Relaxed structures from a DFT study of MeCHO adsorbed on amorphous SiO2 with 2.1 OSiMe3 and 2.1 OH per nm²

They can include metastable forms and reference structures, such as a clean host or a free molecule. Learned potentials proposed many of the starting structures, and made any amorphous part.

A slab (C11H40O61Si32), relaxed in r2SCAN+rVV10 with the first 34 atoms held:
144
Lattice="12.0481 0 0 -0.1842 12.0409 0 0 0 35" pbc="T T F"
H 6.495 8.504 5
H 1.397 2.37 5.221
H 5.891 4.253 5.189
H 11.44 11.547 5.236
O 0.269 11.591 5.618
O 0.771 2.226 5.933
O 8.161 3.645 6.092
H 10.633 4.226 6.212
Si 6.606 3.958 6.436
Si 6.571 8.685 6.449
Si 0.771 0.764 6.654
O 7.192 10.182 6.744
H 2.94 4.14 6.884
Si 9.444 3.98 7.027
O 5.941 2.668 7.147
O 7.549 7.546 7.092
O 5.076 8.57 7.086
O 2.237 0.405 7.21
O 6.488 5.182 7.481
O 9.145 0.083 7.704
O 11.695 0.874 7.784
O 9.067 5.368 7.81
O 3.884 10.753 7.875
O 9.703 2.679 7.951
Si 7.654 6.183 7.968
Si 7.948 10.878 8
Si 3.326 0.06 8.346
Si 10.2 1.178 8.301
Si 4.285 9.267 8.312
O 8.806 9.659 8.647
O 2.967 8.441 8.835
O 6.863 11.426 9.101
O 5.329 9.28 9.562
O 2.308 11.819 9.685
Si 3.012 4.294 8.331
O 3.014 5.89 8.458
O 4.473 1.162 8.66
Si 5.364 2.514 8.666
O 4.38 3.742 8.991
O 1.8 3.597 9.156
O 7.321 6.439 9.529
Si 2.855 7.019 9.57
O 6.537 2.618 9.796
O 10.338 1.092 9.906
Si 9.204 9.472 10.21
O 1.411 6.795 10.274
O 10.685 10.019 10.466
O 11.737 3.253 10.574
O 4.143 7.022 10.571
Si 1.304 3.315 10.676
O 9.011 7.964 10.724
Si 7.102 11.476 10.701
O 9.044 3.162 10.796
Si 10.456 2.345 10.941
Si 4.968 8.394 10.911
Si 7.604 2.43 11.004
Si 7.67 7.075 10.969
Si 2.014 0.294 11.14
O 7.935 0.851 11.07
O 8.18 10.354 11.103
O 1.983 1.929 11.221
O 0.323 11.833 11.366
O 6.412 7.981 11.507
O 1.697 4.587 11.638
Si 1.165 6.133 11.74
O 5.85 11.264 11.701
O 3.961 9.242 11.847
Si 11.416 10.611 11.78
O 7.972 5.999 12.119
O 11.702 6.166 12.324
O 0.257 9.367 12.303
O 2.764 11.621 12.263
O 10.722 1.81 12.434
O 7.088 2.768 12.505
O 1.945 7.187 12.721
O 10.319 11.229 12.828
Si 3.36 10.268 12.947
Si 1.146 8.487 13.336
H 7.958 10.251 13.319
Si 5.947 11.223 13.348
Si 10.274 0.68 13.496
H 4.433 3.473 13.668
Si 8.318 6.207 13.711
Si 7.328 1.836 13.832
O 9.717 7.037 13.809
O 7.146 10.246 13.844
O 6.193 0.694 13.88
O 8.727 1.021 13.857
H 5.363 4.956 13.935
Si 11.25 6.566 13.865
O 2.268 9.51 13.88
O 4.567 10.649 13.936
H 1.831 3.584 13.966
H 6.975 7.948 14.232
C 4.749 4.195 14.425
O 8.628 4.816 14.426
O 0.094 7.85 14.381
O 7.136 7.025 14.459
H 0.604 2.491 14.619
H 7.991 4.154 14.737
O 11.147 0.75 14.831
H 3.855 4.693 14.803
O 11.533 5.343 14.848
C 1.366 3.224 14.886
O 7.108 2.767 15.133
H 2.134 2.712 15.47
H 2.39 6.305 15.503
H 4.379 1.272 15.832
Si 5.683 3.382 15.812
Si 0.605 4.619 15.819
H 11.213 9.817 15.756
H 9.493 10.207 15.757
C 10.439 10.381 16.28
Si 11.014 0.157 16.387
C 1.831 5.913 16.358
H 1.423 0.06 16.634
C 4.75 1.971 16.583
H 6.822 5.413 16.65
H 8.66 0.819 16.782
H 1.343 6.766 16.834
H 9.875 5.753 16.951
H 9.779 2.146 17.122
O 11.891 3.976 17.118
C 6.224 4.612 17.089
H 2.553 5.496 17.065
C 0.596 0.475 17.215
C 9.626 1.07 17.225
H 3.896 2.341 17.156
H 5.392 1.417 17.272
H 0.755 1.55 17.331
H 10.338 9.95 17.28
H 5.35 5.074 17.556
H 9.29 4.263 17.685
H 6.809 4.134 17.878
C 9.905 5.147 17.857
H 0.622 0.02 18.208
C 11.326 4.733 18.198
H 9.58 0.83 18.29
H 11.936 5.634 18.356
H 9.467 5.72 18.677
H 10.809 2.963 19.3
C 11.397 3.871 19.443
H 0.38 3.584 19.653
H 11.001 4.41 20.306

A slab (C9H36O60Si32), relaxed in r2SCAN+rVV10 with the first 34 atoms held:
137
Lattice="12.0481 0 0 -0.1842 12.0409 0 0 0 31" pbc="T T F"
H 6.495 8.504 5
H 1.397 2.37 5.221
H 5.891 4.253 5.189
H 11.44 11.547 5.236
O 0.269 11.591 5.618
O 0.771 2.226 5.933
O 8.161 3.645 6.092
H 10.633 4.226 6.212
Si 6.606 3.958 6.436
Si 6.571 8.685 6.449
Si 0.771 0.764 6.654
O 7.192 10.182 6.744
H 2.94 4.14 6.884
Si 9.444 3.98 7.027
O 5.941 2.668 7.147
O 7.549 7.546 7.092
O 5.076 8.57 7.086
O 2.237 0.405 7.21
O 6.488 5.182 7.481
O 9.145 0.083 7.704
O 11.695 0.874 7.784
O 9.067 5.368 7.81
O 3.884 10.753 7.875
O 9.703 2.679 7.951
Si 7.654 6.183 7.968
Si 7.948 10.878 8
Si 3.326 0.06 8.346
Si 10.2 1.178 8.301
Si 4.285 9.267 8.312
O 8.806 9.659 8.647
O 2.967 8.441 8.835
O 6.863 11.426 9.101
O 5.329 9.28 9.562
O 2.308 11.819 9.685
Si 3.015 4.296 8.332
O 3.021 5.893 8.454
O 4.473 1.162 8.66
Si 5.365 2.513 8.666
O 4.384 3.744 8.991
O 1.806 3.603 9.162
O 7.318 6.439 9.528
Si 2.854 7.018 9.571
O 6.538 2.611 9.797
O 10.338 1.093 9.907
Si 9.203 9.472 10.21
O 1.413 6.781 10.275
O 10.682 10.021 10.471
O 11.739 3.255 10.566
O 4.143 7.023 10.572
Si 1.306 3.317 10.681
O 9.011 7.963 10.72
Si 7.102 11.477 10.701
O 9.043 3.163 10.79
Si 10.458 2.35 10.937
Si 4.968 8.394 10.91
Si 7.606 2.429 11.004
Si 7.667 7.079 10.965
Si 2.011 0.294 11.139
O 7.937 0.849 11.079
O 8.177 10.352 11.103
O 1.982 1.927 11.221
O 0.319 11.835 11.366
O 6.412 7.986 11.504
O 1.696 4.58 11.653
Si 1.167 6.126 11.747
O 5.847 11.266 11.697
O 3.962 9.244 11.846
Si 11.407 10.619 11.785
O 7.965 6.004 12.117
O 11.701 6.16 12.328
O 0.24 9.378 12.326
O 2.759 11.62 12.264
O 10.72 1.827 12.435
O 7.094 2.772 12.506
O 1.941 7.195 12.714
O 10.307 11.25 12.825
Si 3.359 10.268 12.946
Si 1.141 8.485 13.34
H 7.962 10.251 13.328
Si 5.947 11.222 13.343
Si 10.285 0.701 13.504
H 4.272 3.362 13.728
Si 8.306 6.239 13.706
Si 7.332 1.846 13.838
O 9.713 7.055 13.796
O 7.141 10.237 13.837
O 6.212 0.691 13.878
O 8.746 1.056 13.894
H 5.224 4.846 13.869
Si 11.242 6.562 13.862
O 2.268 9.507 13.878
O 4.565 10.657 13.934
H 6.985 8.002 14.216
C 4.635 4.116 14.431
O 8.591 4.85 14.439
O 7.13 7.075 14.441
O 0.094 7.841 14.386
H 7.937 4.196 14.729
O 11.184 0.755 14.826
H 3.764 4.645 14.827
O 11.524 5.327 14.83
O 7.075 2.785 15.127
H 10.543 9.675 15.216
H 0.493 2.654 15.74
H 1.29 10.97 15.75
Si 5.635 3.365 15.809
H 9.082 10.509 15.76
H 4.443 1.196 15.879
H 1.871 3.744 15.883
C 10.13 10.311 16.001
Si 11.09 11.891 16.229
C 0.922 3.458 16.342
Si 11.814 4.913 16.407
C 0.842 11.566 16.549
H 1.588 0.459 16.624
C 4.751 1.943 16.613
H 6.637 5.498 16.552
H 9.691 3.68 16.7
H 1.51 6.636 16.794
H 10.143 9.733 16.929
C 6.168 4.642 17.043
H 3.854 2.299 17.127
C 10.194 4.498 17.218
H 9.524 5.361 17.192
H 1.137 3.065 17.339
C 0.571 6.354 17.275
H -0.076 7.234 17.271
H 9.474 1.11 17.36
H 5.385 1.448 17.353
H 0.98 11.017 17.483
C 10.507 0.844 17.601
H 5.306 5.013 17.602
H 11.053 1.768 17.79
H 6.879 4.225 17.76
H 10.334 4.21 18.263
H 0.788 6.103 18.316
H 10.492 0.265 18.529

A slab (C9H36O60Si32), relaxed in r2SCAN+rVV10 with the first 34 atoms held:
137
Lattice="12.0481 0 0 -0.1842 12.0409 0 0 0 31" pbc="T T F"
H 6.495 8.504 5
H 1.397 2.37 5.221
H 5.891 4.253 5.189
H 11.44 11.547 5.236
O 0.269 11.591 5.618
O 0.771 2.226 5.933
O 8.161 3.645 6.092
H 10.633 4.226 6.212
Si 6.606 3.958 6.436
Si 6.571 8.685 6.449
Si 0.771 0.764 6.654
O 7.192 10.182 6.744
H 2.94 4.14 6.884
Si 9.444 3.98 7.027
O 5.941 2.668 7.147
O 7.549 7.546 7.092
O 5.076 8.57 7.086
O 2.237 0.405 7.21
O 6.488 5.182 7.481
O 9.145 0.083 7.704
O 11.695 0.874 7.784
O 9.067 5.368 7.81
O 3.884 10.753 7.875
O 9.703 2.679 7.951
Si 7.654 6.183 7.968
Si 7.948 10.878 8
Si 3.326 0.06 8.346
Si 10.2 1.178 8.301
Si 4.285 9.267 8.312
O 8.806 9.659 8.647
O 2.967 8.441 8.835
O 6.863 11.426 9.101
O 5.329 9.28 9.562
O 2.308 11.819 9.685
Si 3.015 4.297 8.331
O 3.023 5.893 8.454
O 4.473 1.162 8.66
Si 5.365 2.513 8.666
O 4.384 3.743 8.991
O 1.805 3.605 9.162
O 7.32 6.439 9.529
Si 2.857 7.018 9.57
O 6.537 2.612 9.8
O 10.338 1.093 9.907
Si 9.203 9.472 10.21
O 1.415 6.782 10.274
O 10.684 10.021 10.464
O 11.738 3.256 10.567
O 4.144 7.023 10.572
Si 1.305 3.319 10.681
O 9.012 7.963 10.722
Si 7.102 11.477 10.701
O 9.043 3.163 10.793
Si 10.457 2.35 10.937
Si 4.969 8.395 10.911
Si 7.606 2.429 11.006
Si 7.669 7.077 10.967
Si 2.012 0.296 11.138
O 7.938 0.849 11.078
O 8.178 10.352 11.103
O 1.982 1.93 11.22
O 0.32 11.838 11.363
O 6.413 7.984 11.505
O 1.693 4.582 11.654
Si 1.167 6.129 11.745
O 5.848 11.268 11.699
O 3.964 9.244 11.847
Si 11.411 10.618 11.777
O 7.969 6.003 12.119
O 11.699 6.171 12.319
O 0.249 9.378 12.313
O 2.761 11.623 12.262
O 10.722 1.824 12.434
O 7.096 2.769 12.509
O 1.942 7.195 12.715
O 10.31 11.243 12.817
Si 3.36 10.27 12.945
Si 1.144 8.489 13.335
H 7.958 10.244 13.325
Si 5.948 11.223 13.345
Si 10.287 0.693 13.498
Si 8.313 6.229 13.709
Si 7.337 1.842 13.84
H 4.281 3.471 13.823
O 9.716 7.053 13.8
O 7.14 10.235 13.838
O 6.213 0.69 13.883
O 8.748 1.046 13.889
Si 11.248 6.569 13.857
O 2.268 9.511 13.877
O 4.565 10.659 13.934
H 5.269 4.929 13.996
H 6.981 7.98 14.226
O 8.613 4.841 14.437
O 0.09 7.854 14.38
C 4.678 4.19 14.544
O 7.134 7.054 14.451
H 7.963 4.181 14.727
O 11.188 0.742 14.819
O 11.551 5.335 14.818
H 3.83 4.723 14.983
O 7.1 2.778 15.133
H 10.512 9.678 15.238
H 0.44 2.625 15.697
H 1.881 3.637 15.751
H 9.047 10.523 15.758
H 1.252 10.937 15.812
H 4.452 1.225 15.893
Si 5.692 3.367 15.869
C 10.092 10.323 16.013
Si 11.059 11.898 16.236
C 0.944 3.409 16.265
Si 11.924 4.926 16.379
C 4.792 1.94 16.645
H 1.737 6.548 16.625
C 0.802 11.558 16.591
H 1.56 0.444 16.651
H 6.776 5.442 16.655
H 9.752 3.828 16.802
H 10.092 9.751 16.946
C 6.289 4.588 17.131
H 3.914 2.299 17.188
C 0.818 6.326 17.172
H 0.226 7.244 17.203
H 9.439 1.169 17.293
H 1.192 3.013 17.254
C 10.331 4.615 17.287
H 9.714 5.518 17.292
H 5.428 1.406 17.355
H 0.919 11.029 17.54
C 10.458 0.887 17.572
H 5.45 4.971 17.717
H 11.017 1.804 17.761
H 7 4.129 17.822
H 1.093 6.069 18.199
H 10.509 4.323 18.325
H 10.402 0.327 18.509
